MgScCu (Cmcm)

This crystal was derived from MgScPt (Cmcm; itself a constructed crystal) by replacing Pt by Cu.

Our DFT code relaxed the cell in r2SCAN, with our DFT code's soft PAW datasets, plane waves to 500 eV, Gaussian smearing of 0.1 eV. A copy was also relaxed with PBEsol (our DFT code).

Computing times, on virtual CPUs of a shared AMD EPYC server
Method | k-points | One run
r2SCAN (our DFT code) | 9×9×6 | 52 s on 1 CPU
PBEsol (our DFT code) | 9×9×6 | 42 s on 1 CPU
mBEEF (VASP) | 9×9×6 | not given
r2SCAN+SOC (our DFT code) | 9×9×6 | 50 s on 2 CPUs
HSE06 (our DFT code) | 7×7×5 | 34 s on 4 CPUs
HISS (our DFT code) | 7×7×5 | 34 s on 4 CPUs
One run is the wall time to compute the 6-atom cell from scratch, at fixed geometry with those k-points, plus any analysis of its bands, orbitals and charges, which differs between methods.

To within 0.02 Å, the relaxed crystal has the higher symmetry P63/mmc. A machine-learned potential finds that this structure, once disturbed, distorts and gains at least 21 meV per atom. In a test of crystals so near a higher symmetry, about one in twenty had stopped over 1 meV per atom short of its minimum. The plasma energy is the unscreened one, from the bands' slopes on the Fermi surface, which was sampled on a fine grid of its own, and not on the k-mesh. It is not the plasmon's energy, which is shifted by transitions between bands. Among metals that have been measured, Drude fits to optical data mostly come within 10% of such values for simple and noble metals. They are up to about 40% lower for transition metals and their compounds, and lower still for strongly correlated ones. The mean over directions is a root mean square. The product ρλ of resistivity and mean free path follows from the Fermi surface alone, which was sampled on a fine grid of its own, and not on the k-mesh. It assumes one mean free path λ for all electrons, and gives neither ρ nor λ by itself. The smaller it is, the less resistivity a thin film's or wire's surfaces add. As a guide to real films it is rough: among metals that have been measured, fits to resistivity against thickness match it for some, and are larger for most, at times tenfold. The mean over directions is a harmonic one.

Property | Method and value
Formation energy (eV/atom) | r2SCAN gives −0.171, PBEsol gives −0.156
Volume per atom (Å³) | r2SCAN gives 18.18, PBEsol gives 17.77
Drude plasma energy (mean over directions), in eV | r2SCAN gives 4.50, PBEsol gives 4.56
Resistivity times mean free path, ρλ (mean over directions), in 10⁻¹⁶ Ω m² | r2SCAN gives 12.2, PBEsol gives 11.1

It has no band gap in r2SCAN. It has none in HSE06 or HISS either.

At 0 K, PBEsol finds no imaginary vibration at the zone centre, though the machine-learned potential MACE-MPA-0 finds it unstable, with imaginary vibration in a supercell of 48 atoms (down to 52i cm⁻¹).

The crystal is orthorhombic (Cmcm). Its primitive cell in fractional coordinates:
a, b, c = 4.702, 4.702, 5.698 Å; α, β, γ = 90°, 90°, 120.01°
Mg 0 0 0
Mg 0 0 0.5
Sc 0.6667 0.3333 0.25
Sc 0.3333 0.6667 0.75
Cu 0.3334 0.6666 0.25
Cu 0.6666 0.3334 0.75